Relaxed crystal structures

Li2MgPt (F-43m), relaxed in r2SCAN:
{"group": "F-43m", "cell": {"a": 6.238}, "sites": [["Li", "4a", 0, 0, 0], ["Li", "4c", 0.25, 0.25, 0.25], ["Mg", "4b", 0.5, 0.5, 0.5], ["Pt", "4d", 0.75, 0.75, 0.75]]}

LiPtIn2 (Fm-3m), relaxed in r2SCAN:
{"group": "Fm-3m", "cell": {"a": 6.542}, "sites": [["Pt", "4a", 0, 0, 0], ["Li", "4b", 0.5, 0.5, 0.5], ["In", "8c", 0.25, 0.25, 0.25]]}

Li2PtGa (F-43m), relaxed in r2SCAN:
{"group": "F-43m", "cell": {"a": 6.013}, "sites": [["Li", "4a", 0, 0, 0], ["Li", "4c", 0.25, 0.25, 0.25], ["Ga", "4b", 0.5, 0.5, 0.5], ["Pt", "4d", 0.75, 0.75, 0.75]]}

LiMg2Pt (Fm-3m), relaxed in r2SCAN:
{"group": "Fm-3m", "cell": {"a": 6.381}, "sites": [["Pt", "4a", 0, 0, 0], ["Li", "4b", 0.5, 0.5, 0.5], ["Mg", "8c", 0.25, 0.25, 0.25]]}

LiCa2Pt (Fm-3m), relaxed in r2SCAN:
{"group": "Fm-3m", "cell": {"a": 7.153}, "sites": [["Pt", "4a", 0, 0, 0], ["Li", "4b", 0.5, 0.5, 0.5], ["Ca", "8c", 0.25, 0.25, 0.25]]}

Li2BaPt (Pmmn), relaxed in r2SCAN:
{"group": "Pmmn", "origin": 2, "cell": {"a": 4.669, "b": 5.858, "c": 6.814}, "sites": [["Pt", "2a", 0.25, 0.25, 0.2209], ["Ba", "2b", 0.25, 0.75, 0.4253], ["Li", "4e", 0.25, 0.5249, 0.9123]]}

Na2PtIn (F-43m), relaxed in r2SCAN:
{"group": "F-43m", "cell": {"a": 6.792}, "sites": [["Na", "4a", 0, 0, 0], ["Na", "4c", 0.25, 0.25, 0.25], ["In", "4b", 0.5, 0.5, 0.5], ["Pt", "4d", 0.75, 0.75, 0.75]]}

Na2BaPt (Cmcm), relaxed in r2SCAN:
{"group": "Cmcm", "cell": {"a": 4.3, "b": 27.828, "c": 4.609}, "sites": [["Pt", "4c", 0, 0.468, 0.25], ["Ba", "4c", 0, 0.0575, 0.25], ["Na", "4c", 0, 0.3583, 0.25], ["Na", "4c", 0, 0.2169, 0.25]]}

Na2CaPt (Cmcm), relaxed in r2SCAN:
{"group": "Cmcm", "cell": {"a": 3.93, "b": 28.574, "c": 4.285}, "sites": [["Pt", "4c", 0, 0.4693, 0.25], ["Ca", "4c", 0, 0.0505, 0.25], ["Na", "4c", 0, 0.3662, 0.25], ["Na", "4c", 0, 0.2128, 0.25]]}

CaPt (Cmcm), no spin, relaxed in r2SCAN:
{"group": "Cmcm", "cell": {"a": 3.943, "b": 10.593, "c": 4.366}, "sites": [["Pt", "4c", 0, 0.4234, 0.25], ["Ca", "4c", 0, 0.1418, 0.25]]}

Li2PtSn (F-43m), relaxed in r2SCAN:
{"group": "F-43m", "cell": {"a": 6.306}, "sites": [["Li", "4a", 0, 0, 0], ["Li", "4c", 0.25, 0.25, 0.25], ["Sn", "4b", 0.5, 0.5, 0.5], ["Pt", "4d", 0.75, 0.75, 0.75]]}

Li2PtSn (F-43m), relaxed in PBEsol:
{"group": "F-43m", "cell": {"a": 6.274}, "sites": [["Li", "4a", 0, 0, 0], ["Li", "4c", 0.25, 0.25, 0.25], ["Sn", "4b", 0.5, 0.5, 0.5], ["Pt", "4d", 0.75, 0.75, 0.75]]}

Li2PtGe (F-43m), relaxed in r2SCAN:
{"group": "F-43m", "cell": {"a": 5.999}, "sites": [["Li", "4a", 0, 0, 0], ["Li", "4c", 0.25, 0.25, 0.25], ["Ge", "4b", 0.5, 0.5, 0.5], ["Pt", "4d", 0.75, 0.75, 0.75]]}

Li2PtSb (F-43m), relaxed in PBEsol:
{"group": "F-43m", "cell": {"a": 6.277}, "sites": [["Li", "4a", 0, 0, 0], ["Li", "4c", 0.25, 0.25, 0.25], ["Sb", "4b", 0.5, 0.5, 0.5], ["Pt", "4d", 0.75, 0.75, 0.75]]}

Mg2PtCd (Fm-3m), relaxed in PBEsol:
{"group": "Fm-3m", "cell": {"a": 6.514}, "sites": [["Pt", "4a", 0, 0, 0], ["Cd", "4b", 0.5, 0.5, 0.5], ["Mg", "8c", 0.25, 0.25, 0.25]]}

Li2PtSi (F-43m), relaxed in r2SCAN:
{"group": "F-43m", "cell": {"a": 5.87}, "sites": [["Li", "4a", 0, 0, 0], ["Li", "4c", 0.25, 0.25, 0.25], ["Si", "4b", 0.5, 0.5, 0.5], ["Pt", "4d", 0.75, 0.75, 0.75]]}

Li2PtSi (P63/mmc), relaxed in r2SCAN:
{"group": "P6_3/mmc", "cell": {"a": 4.068, "c": 8.697}, "sites": [["Pt", "2b", 0, 0, 0.25], ["Si", "2c", "1/3", "2/3", 0.25], ["Li", "4f", "1/3", "2/3", 0.5853]]}

Li2PtSi (P42/mmc), relaxed in r2SCAN:
{"group": "P4_2/mmc", "cell": {"a": 4.159, "c": 5.874}, "sites": [["Pt", "2c", 0, 0.5, 0], ["Si", "2e", 0, 0, 0.25], ["Li", "2d", 0, 0.5, 0.5], ["Li", "2f", 0.5, 0.5, 0.25]]}

Li2PtGa (P42/mmc), no spin, relaxed in r2SCAN:
{"group": "P4_2/mmc", "cell": {"a": 4.264, "c": 6.025}, "sites": [["Pt", "2c", 0, 0.5, 0], ["Ga", "2e", 0, 0, 0.25], ["Li", "2d", 0, 0.5, 0.5], ["Li", "2f", 0.5, 0.5, 0.25]]}

Li2PtSn (P42/mmc), no spin, relaxed in r2SCAN:
{"group": "P4_2/mmc", "cell": {"a": 4.338, "c": 6.735}, "sites": [["Pt", "2c", 0, 0.5, 0], ["Sn", "2e", 0, 0, 0.25], ["Li", "2d", 0, 0.5, 0.5], ["Li", "2f", 0.5, 0.5, 0.25]]}

Li2PtSi (P4/nmm), relaxed in r2SCAN:
{"group": "P4/nmm", "origin": 2, "cell": {"a": 4.372, "c": 5.68}, "sites": [["Pt", "2a", 0.75, 0.25, 0], ["Li", "2b", 0.75, 0.25, 0.5], ["Si", "2c", 0.25, 0.25, 0.2166], ["Li", "2c", 0.25, 0.25, 0.7421]]}
